Tetragonal LaNaOSe from first principles

This crystal was built from LaAgOSe (P4/nmm; itself a constructed crystal) by replacing Ag by Na.

Our DFT code relaxed the cell in r2SCAN, with our DFT code's soft PAW datasets, plane waves to 500 eV, Gaussian smearing of 0.02 eV. That geometry also served for the hybrid HSE06 (our DFT code). A copy was also relaxed with PBEsol (our DFT code) and the machine-learned potential SevenNet-l3i5.

Computing times, on virtual CPUs of a shared AMD EPYC server
Method | k-points | One run
r2SCAN (our DFT code) | 7×7×3 | 23 s on 1 CPU
PBEsol (our DFT code) | 7×7×3 | 17 s on 1 CPU
r2SCAN+D3(BJ) (our DFT code) | 7×7×3 | 13 s on 1 CPU
MS1 (VASP) | 7×7×3 | not given
DD-RSH-CAM (VASP) | 4×4×2 | not given
HSE06 (our DFT code) | 4×4×2 | 52 s on 1 CPU
SevenNet-l3i5 | n/a | under 1 s on 1 CPU
One run is the wall time to compute the 8-atom cell from scratch, at fixed geometry with those k-points, plus any analysis of its bands, orbitals and charges, which differs between methods. One run of DD-RSH-CAM (VASP) leaves out the run for its permittivity. Semilocal runs correct the energies, forces and stresses of HSE06 (our DFT code) for a coarse k-mesh, and a single run's time leaves them out.

The HSE06 k-mesh is coarse, which can put its gap about 0.05 eV off.

Property | r2SCAN | HSE06 | PBEsol | SevenNet-l3i5
Band gap (eV) | 3.39 | 3.71 | 2.72 | n/a
Formation energy (eV/atom) | −2.553 | n/a | −2.304 | −2.312
Volume per atom (Å³) | 21.28 | n/a | 20.67 | 21.40
Mean static permittivity | 18.1 | n/a | 18.2 | n/a
Bulk modulus (GPa) | n/a | n/a | 59 | 59
Harmonic-mean electron mass (m_e) | n/a | 0.315 | 0.295 | n/a
Long-wavelength refractive index | 2.21 | n/a | 2.35 | n/a
Shear modulus (GPa) | n/a | n/a | 32 | 29
Debye temperature from elasticity (K) | n/a | n/a | 300 | 287
Highest TO phonon at Γ (cm⁻¹) | 457 | n/a | 452 | 463

In r2SCAN the gap is direct; the valence edge is mainly Se p.

At 0 K, r2SCAN finds no imaginary vibration at the zone centre.

The crystal is tetragonal, P4/nmm (No. 129, origin choice 1), with a = 4.186 Å, c = 9.716 Å. Its sites are O 2b (0, 0, 1/2); Se 2c (0, 1/2, 0.197); Na 2a (0, 0, 0); La 2c (1/2, 0, 0.379). La has 4 O at 2.40 Å.